Relaxed structures from a DFT study of interstitial H in a stack of amorphous HfO2 between Ti3AlC(001) electrodes

They can include metastable forms and reference structures, such as a clean host or a free molecule. Learned potentials proposed many of the starting structures, and made any amorphous part.

A periodic cell (Al24C16Hf63O126Ti56), relaxed in HSE06:
285
Lattice="11.7866 0 0 0 11.7866 0 0.6227 -0.4848 26.7096" pbc="T T T"
Ti 1.165 2.001 0.002
Ti 7.355 2.302 0.016
Al 1.459 5.089 0.028
Ti 1.802 8.143 0.03
Al 7.431 11.077 0.045
Al 4.383 2.149 0.099
Al 10.198 2.44 0.071
Al 1.63 10.85 0.092
Al 4.52 7.986 0.226
Al 7.396 5.135 0.266
Ti 0.044 6.657 1.821
Ti 8.932 9.588 1.771
Ti 5.921 0.707 1.935
Ti 2.959 3.673 1.866
Ti 8.926 0.812 1.951
C 1.518 2.191 2.021
Ti 11.823 3.691 1.953
C 4.472 5.12 2.049
C 10.349 5.181 1.967
Ti 8.972 6.71 1.955
C 7.454 8.101 1.976
Ti 0.083 9.581 1.995
Ti 5.979 9.573 2.014
C 4.457 11.002 2.011
C 10.37 11.054 2.003
Ti 2.978 0.686 2.08
C 7.394 2.208 2.078
Ti 8.868 3.712 2.14
Ti 2.958 6.547 2.056
C 1.531 8.07 2.092
Ti 0.068 0.709 2.239
Ti 5.911 3.632 2.159
Ti 5.976 6.609 2.229
Ti 3.039 9.502 2.235
Al 10.383 8.118 4.049
Ti 7.536 8.269 4.042
Ti 7.363 2.052 4.131
Al 4.466 2.168 4.109
Al 10.343 2.232 4.095
Ti 1.602 2.334 4.081
Ti 4.314 5.026 4.112
Al 1.5 5.116 4.095
Al 7.458 5.122 4.095
Ti 10.517 5.253 4.057
Ti 1.413 7.917 4.125
Al 4.491 8.065 4.097
Al 1.513 11.024 4.111
Ti 10.22 10.983 4.083
Ti 4.625 11.107 4.099
Al 7.426 11.059 4.085
Ti 5.955 6.604 5.938
Ti 11.775 0.799 6.035
Ti 8.914 6.655 6.024
Ti 3.036 9.528 5.999
Ti 2.999 0.725 6.128
C 1.52 2.2 6.103
Ti 5.934 3.64 6.14
Ti 8.94 3.632 6.117
C 10.37 5.177 6.109
C 7.404 8.102 6.092
Ti 11.813 9.566 6.113
C 10.355 11.073 6.138
C 7.401 2.195 6.191
C 4.476 5.124 6.185
Ti 2.964 6.548 6.176
C 1.535 8.1 6.181
Ti 5.979 9.609 6.219
C 4.455 11.018 6.179
Ti 5.918 0.723 6.334
Ti 8.853 0.723 6.338
Ti 3.065 3.587 6.347
Ti 11.865 3.712 6.293
Ti 8.845 9.624 6.294
Ti 11.865 6.617 6.382
Al 7.436 5.212 7.899
Al 4.554 7.935 7.932
Al 1.48 11.084 7.925
Al 10.277 8.098 8.016
Ti 1.491 2.086 8.145
Al 1.671 5.119 8.075
Al 4.405 2.014 8.2
Al 10.373 2.244 8.181
Ti 10.162 5.221 8.16
Ti 7.4 7.911 8.155
Ti 1.784 8.477 8.18
Ti 10.397 10.953 8.235
Al 7.321 11.103 8.222
Ti 7.401 2.425 8.254
Ti 4.831 5.059 8.266
Ti 4.201 10.902 8.275
O 4.09 1.162 9.927
O 1.619 5.315 9.893
Hf 11.906 6.922 9.905
O 6.72 11.199 9.945
O 10.533 2.607 10.028
O 10.644 5.315 10.044
O 1.268 2.265 10.075
O 4.189 10.11 10.115
O 7.306 2.412 10.238
Hf 3.369 6.602 10.157
O 7.395 8.1 10.198
O 10.202 10.793 10.194
O 1.844 8.077 10.539
O 4.708 4.974 10.563
Hf 6.542 6.161 10.735
Hf 9.319 8.968 10.737
Hf 11.248 0.687 10.833
Hf 12.018 3.963 10.827
O 1.353 -0.188 10.918
Hf 5.942 1.025 10.987
Hf 5.929 9.539 11.026
O 4.986 7.536 11.128
Hf 2.478 9.964 11.148
Hf 2.669 1.59 11.439
O 8.238 5.223 11.394
O 10.903 7.923 11.381
Hf 8.665 3.129 11.652
O 9.551 1.331 11.82
O 0.359 5.87 11.949
O 8.105 10.094 12.003
O 4.497 2.457 12.088
O 2.096 3.611 12.12
O 5.41 11.19 12.15
O 10.519 3.969 12.328
Hf 10.029 6.057 12.423
O 3.048 6.355 12.545
O 8.713 7.643 12.467
O 7.16 1.11 12.629
O 0.813 1.593 12.602
Hf 4.042 4.366 12.553
O 2.966 -0.061 12.722
O 3.686 9.211 12.698
O 10.987 11.384 12.657
O 1.128 9.522 12.799
O 6.18 8.688 12.876
Hf 8.965 -0.144 13.02
O 5.683 5.64 13.004
Hf 1.105 7.496 12.953
O 7.57 3.495 13.281
Hf 4.614 7.541 13.444
Hf 1.013 11.447 13.522
Hf 7.875 8.741 13.895
O 11.18 7.04 13.97
Hf 4.566 10.845 13.957
Hf 1.086 3.078 14.07
O 9.543 9.95 14.248
O 9.133 5.561 14.338
Hf 6.801 1.889 14.499
O 3.024 4.026 14.466
O 6.856 10.605 14.54
O 8.724 1.042 14.617
Hf 7.037 5.029 14.576
O 4.866 0.973 14.738
O 2.037 7.595 14.747
O 11.261 2.336 14.794
O 5.507 3.499 14.835
O 6.874 7.229 14.899
O 2.099 1.592 15.035
O 4.647 9.001 15.102
O 2.73 10.735 15.198
O 0.735 4.941 15.255
O 12.007 11.12 15.349
O 4.314 6.575 15.358
Hf 10.677 5.904 15.648
Hf 3.875 2.558 15.772
O 7.999 3.228 15.772
Hf 2.576 5.681 15.872
Hf 10.589 9.81 15.941
Hf 9.829 2.001 16.031
Hf 2.847 8.876 16.1
O 8.613 8.988 16.36
Hf 7.569 10.839 16.41
O 9.572 -0.271 16.543
O 6.799 0.925 16.471
O 10.259 4.027 16.6
O 6.686 5.316 16.609
O 11.148 7.857 16.623
Hf 5.821 7.5 16.684
Hf 1.696 0.079 16.807
O 3.49 4.325 16.99
O 9.229 6.29 17.051
O 6.176 9.657 17.223
O 2.035 7.096 17.338
O 1.407 9.816 17.284
O 11.538 1.046 17.38
Hf 8.416 4.459 17.401
O 2.264 2.046 17.462
O 4.925 2.378 17.627
O 3.673 -0.198 17.691
O 3.998 8.678 17.832
O 8.978 1.924 18.012
O 4.783 6.354 17.982
Hf 9.131 8.007 18.138
O 10.467 9.77 18.137
O 7.152 7.406 18.295
Hf 6.913 1.505 18.365
Hf 5.009 4.392 18.45
Hf 0.495 8.363 18.401
O 7.871 11.429 18.479
Hf 9.907 0.028 18.588
Hf 0.585 2.402 18.741
O 6.996 3.55 18.692
Hf 4.965 10.326 18.716
Hf 3.533 1.447 19.07
O 11.808 4.263 19.119
O 1.662 0.297 19.165
O 8.95 4.967 19.32
Hf 3.355 7.115 19.261
O 10.75 7.247 19.38
O 5.457 0.5 19.503
O 10.878 1.531 19.836
O 3.541 5.187 19.814
O 1.51 7.45 19.886
O 2.061 2.731 20.032
O 8.526 8.547 20.021
O 4.805 2.978 20.129
O 0.49 9.688 20.08
O 6.086 5.341 20.154
Hf 10.684 5.329 20.241
O 6.23 9.581 20.195
Hf 6.76 7.378 20.308
O 3.602 9.986 20.276
O 9.35 -0.364 20.648
O 7.663 1.933 20.744
Hf 7.657 4.091 20.684
O 4.711 7.626 20.682
Hf 1.875 10.978 20.951
O 3.468 0.876 21.142
Hf 9.63 1.534 21.34
O 9.678 3.679 21.449
Hf 8.054 9.996 21.389
O 8.069 6.105 21.454
Hf 11.646 8.338 21.509
Hf 5.374 1.513 21.602
Hf 4.528 4.78 21.583
O 0.858 0.732 21.847
O 11.332 6.221 21.91
Hf 4.851 9.454 21.919
Hf 1.929 2.439 22.008
O 6.188 11.296 22.102
O 6.277 3.482 22.234
O 6.878 8.382 22.27
O 9.849 8.884 22.292
O 3.735 3.139 22.54
O 0.588 3.826 22.642
O 1.368 7.702 22.604
O 0.685 10.092 22.615
O 3.059 5.642 22.667
O 3.24 10.551 22.772
O 5.667 6.028 22.864
O 10.512 1.648 23.1
Hf 7.514 6.588 23.329
O 8.363 10.685 23.31
Hf 1.116 5.819 23.449
O 4.054 8.256 23.365
Hf 10.413 3.785 23.586
O 5.162 1.332 23.676
O 8.402 4.609 23.686
Hf 12.102 0.197 23.799
O 2.189 1.521 23.918
Hf 2.133 9.021 23.92
Hf 6.895 -0.092 24.213
Hf 6.825 3.501 24.309
Hf 4.161 6.438 24.321
Hf 9.678 9.245 24.319
Hf 3.67 -0.015 24.624
O 7.713 1.753 24.646
O 11.283 5.28 24.609
O 4.978 4.441 24.683
O 8.386 7.702 24.717
O 5.31 10.549 24.65
O 10.727 10.887 24.716
Hf 3.518 3.011 24.778
O 2.212 7.105 24.832
O 11.312 8.18 24.781
O 2.224 4.559 24.894
O 1.764 10.885 24.893
O 10.334 3.071 25.396
O 11.955 1.01 25.698
Al 11.193 7.733 26.55
Ti 10.911 4.661 26.569
Ti 7.868 7.472 26.616
Ti 5.122 10.256 26.646
Ti 5.388 4.736 26.705
Ti 11.112 10.992 26.681

A periodic cell (Al24C16HHf63O126Ti56), relaxed in HSE06:
286
Lattice="11.7866 0 0 0 11.7866 0 0.6227 -0.4848 26.7096" pbc="T T T"
Ti 1.163 1.987 0.01
Ti 7.354 2.319 0
Al 1.455 5.086 0.038
Ti 4.731 5.222 0.006
Ti 1.79 8.146 0.036
Al 7.431 11.096 0.034
Al 4.349 2.165 0.094
Al 10.204 2.436 0.068
Al 1.63 10.849 0.086
Al 4.515 7.996 0.247
Al 7.372 5.152 0.272
Ti 11.822 6.66 1.827
Ti 8.921 9.599 1.771
Ti 5.918 0.712 1.935
Ti 8.926 0.823 1.943
Ti 2.954 3.678 1.888
C 1.514 2.197 2.028
Ti 11.813 3.691 1.957
C 10.341 5.183 1.974
Ti 8.964 6.716 1.954
C 7.446 8.108 1.98
Ti 0.075 9.583 1.996
Ti 5.979 9.586 2.019
C 4.453 11.011 2.021
C 10.364 11.06 1.999
Ti 2.976 0.694 2.093
C 7.384 2.215 2.07
Ti 8.856 3.719 2.141
C 4.463 5.128 2.061
Ti 2.951 6.552 2.071
C 1.525 8.074 2.096
Ti 0.074 0.705 2.229
Ti 5.901 3.638 2.158
Ti 5.968 6.615 2.235
Ti 3.033 9.51 2.238
Ti 7.529 8.272 4.047
Ti 7.365 2.059 4.13
Al 4.464 2.172 4.116
Al 10.34 2.228 4.097
Ti 1.593 2.331 4.086
Ti 4.315 5.03 4.121
Al 1.495 5.118 4.103
Al 7.451 5.125 4.099
Ti 10.509 5.251 4.062
Ti 1.409 7.923 4.129
Al 4.487 8.074 4.104
Al 10.377 8.121 4.054
Al 1.508 11.026 4.119
Ti 10.222 10.989 4.086
Ti 4.624 11.107 4.11
Al 7.425 11.064 4.09
Ti 5.951 6.605 5.946
Ti 8.908 6.652 6.03
Ti 3.033 9.53 6.015
Ti 3 0.728 6.129
Ti 11.773 0.8 6.057
C 1.52 2.201 6.104
Ti 8.94 3.631 6.124
C 10.367 5.178 6.114
C 7.4 8.101 6.097
Ti 11.813 9.569 6.121
C 10.353 11.071 6.145
C 7.402 2.196 6.194
Ti 5.934 3.642 6.15
C 4.476 5.127 6.197
Ti 2.965 6.554 6.17
C 1.532 8.102 6.185
Ti 5.973 9.605 6.231
C 4.452 11.02 6.196
Ti 5.926 0.718 6.332
Ti 8.855 0.725 6.347
Ti 3.065 3.591 6.348
Ti 11.861 3.71 6.296
Ti 8.838 9.624 6.298
Ti 11.868 6.611 6.379
Al 7.437 5.206 7.909
Al 1.482 11.086 7.93
Al 4.551 7.922 7.952
Al 10.281 8.094 8.013
Ti 1.504 2.098 8.144
Al 1.676 5.126 8.078
Al 4.414 2.012 8.2
Al 10.38 2.246 8.193
Ti 10.168 5.225 8.165
Ti 7.4 7.907 8.161
Ti 1.786 8.468 8.182
Ti 10.394 10.938 8.243
Al 7.318 11.098 8.225
Ti 7.401 2.416 8.264
Ti 4.829 5.043 8.282
Ti 4.217 10.92 8.3
O 4.101 1.116 9.904
O 1.627 5.317 9.9
Hf 11.916 6.927 9.92
O 6.69 11.18 9.936
O 10.563 2.592 10.042
O 10.669 5.303 10.038
O 1.313 2.295 10.057
O 4.16 10.063 10.12
O 7.319 2.383 10.242
Hf 3.389 6.565 10.217
O 7.387 8.092 10.191
O 10.205 10.788 10.2
O 1.861 8.066 10.545
O 4.736 4.961 10.611
Hf 9.291 8.966 10.736
Hf 0.264 3.965 10.835
Hf 6.535 6.14 10.767
O 1.372 11.585 10.849
Hf 11.263 0.672 10.871
Hf 5.944 1.009 11.008
Hf 5.914 9.521 11.034
O 4.996 7.526 11.142
Hf 2.475 9.949 11.202
Hf 2.68 1.572 11.421
O 8.262 5.227 11.384
O 10.863 7.91 11.359
Hf 8.717 3.143 11.616
O 9.539 1.319 11.822
O 0.369 5.895 11.956
O 8.095 10.088 11.999
O 4.511 2.413 12.076
O 2.137 3.589 12.136
O 5.374 11.16 12.146
O 10.553 3.976 12.323
Hf 10.034 6.075 12.418
O 0.8 1.578 12.538
O 8.683 7.633 12.469
O 3.09 6.314 12.612
O 2.947 -0.099 12.707
O 7.136 1.042 12.65
Hf 4.104 4.295 12.707
O 3.665 9.156 12.746
O 11.004 11.385 12.682
O 1.115 9.514 12.831
O 6.171 8.692 12.889
Hf 8.967 -0.163 13.024
O 5.72 5.643 13.01
Hf 1.11 7.483 13.021
O 7.608 3.461 13.237
Hf 4.64 7.508 13.502
Hf 1.03 11.465 13.579
Hf 7.861 8.73 13.915
Hf 1.063 3.074 14.02
O 11.119 7.099 13.966
Hf 4.563 10.811 13.979
O 9.536 9.943 14.246
O 9.137 5.549 14.336
Hf 6.795 1.871 14.475
O 2.968 3.971 14.518
O 8.708 1.014 14.615
Hf 7.071 4.997 14.57
O 6.854 10.582 14.551
O 4.864 0.951 14.732
O 11.229 2.308 14.716
O 5.453 3.503 14.652
O 1.913 7.544 14.835
O 6.815 7.207 14.889
O 2.06 1.529 14.956
O 0.67 4.972 15.023
O 4.668 8.997 15.12
O 2.724 10.68 15.193
O 12.011 11.104 15.391
O 4.173 6.645 15.477
Hf 10.675 5.903 15.631
O 7.992 3.24 15.723
Hf 3.839 2.493 15.774
Hf 10.599 9.779 15.938
Hf 9.848 1.972 15.999
Hf 2.424 5.569 16.004
Hf 2.866 8.787 16.107
O 8.624 8.966 16.337
Hf 7.593 10.837 16.413
O 9.605 -0.266 16.532
O 6.809 0.91 16.451
O 10.314 3.981 16.64
O 6.685 5.283 16.591
Hf 5.794 7.47 16.707
O 11.134 7.824 16.651
Hf 1.705 0.022 16.838
O 3.669 4.295 16.915
O 9.233 6.249 17.055
O 6.21 9.639 17.228
O 11.561 1.153 17.345
H 1.23 4.349 17.312
O 1.435 9.754 17.283
O 2.34 2 17.37
Hf 8.431 4.41 17.401
O 2.025 7.074 17.419
O 3.747 -0.229 17.623
O 4.952 2.322 17.615
O 4.03 8.637 17.848
O 8.95 1.95 17.954
O 4.822 6.337 18.059
Hf 9.148 7.997 18.119
O 10.487 9.781 18.112
O 7.176 7.386 18.287
Hf 6.908 1.484 18.357
Hf 5.025 4.363 18.448
Hf 0.497 8.351 18.43
Hf 0.584 2.796 18.456
O 7.907 11.439 18.473
Hf 9.962 0.095 18.563
O 6.979 3.53 18.677
Hf 4.976 10.305 18.692
Hf 3.517 1.408 19.014
O 1.771 0.132 19.08
O 8.905 4.927 19.314
Hf 3.353 7.102 19.294
O 11.724 4.382 19.431
O 10.734 7.291 19.429
O 5.45 0.482 19.52
O 10.887 1.677 19.727
O 3.529 5.169 19.839
O 1.99 2.692 19.863
O 1.523 7.492 19.947
O 8.533 8.565 19.997
O 4.797 2.965 20.118
O 0.473 9.705 20.084
O 6.101 5.327 20.196
O 6.247 9.573 20.185
Hf 6.779 7.376 20.287
O 3.628 9.965 20.278
Hf 10.522 5.446 20.393
O 9.415 -0.333 20.624
O 7.713 1.925 20.691
Hf 7.641 4.042 20.67
O 4.734 7.605 20.71
Hf 1.889 10.981 20.896
O 3.417 0.896 21.106
Hf 9.726 1.576 21.272
Hf 8.088 10.022 21.349
O 8.16 6.121 21.427
O 9.62 3.701 21.524
Hf 11.677 8.378 21.543
Hf 5.34 1.496 21.567
Hf 4.533 4.78 21.586
O 0.808 0.723 21.766
Hf 1.87 2.445 21.871
Hf 4.879 9.448 21.9
O 11.289 6.293 22.035
O 6.182 11.297 22.092
O 6.26 3.441 22.236
O 6.914 8.385 22.248
O 9.852 8.923 22.285
O 3.662 3.154 22.487
O 0.594 3.851 22.633
O 1.405 7.711 22.622
O 0.709 10.099 22.632
O 3.089 5.663 22.702
O 3.27 10.554 22.771
O 5.725 6.005 22.895
O 10.561 1.674 23.087
Hf 7.568 6.608 23.295
O 8.359 10.704 23.291
O 4.099 8.27 23.387
Hf 1.113 5.827 23.464
O 5.111 1.32 23.639
Hf 10.42 3.772 23.598
O 8.405 4.644 23.716
Hf 12.117 0.215 23.759
O 2.167 1.514 23.799
Hf 2.169 9.033 23.921
Hf 6.895 -0.073 24.19
Hf 6.818 3.552 24.302
Hf 4.186 6.453 24.317
Hf 9.673 9.276 24.31
Hf 3.671 0.004 24.567
O 7.672 1.783 24.628
O 11.298 5.257 24.644
Hf 3.458 3.009 24.714
O 4.946 4.428 24.684
O 8.377 7.729 24.718
O 5.31 10.579 24.673
O 10.745 10.902 24.708
O 2.24 7.111 24.842
O 11.285 8.177 24.784
O 2.185 4.546 24.908
O 1.785 10.91 24.898
O 10.282 3.063 25.416
O 11.972 1.032 25.678
Al 11.176 7.733 26.548
Ti 10.9 4.659 26.576
Ti 7.862 7.491 26.615
Ti 5.12 10.283 26.656
Ti 11.12 11.001 26.672
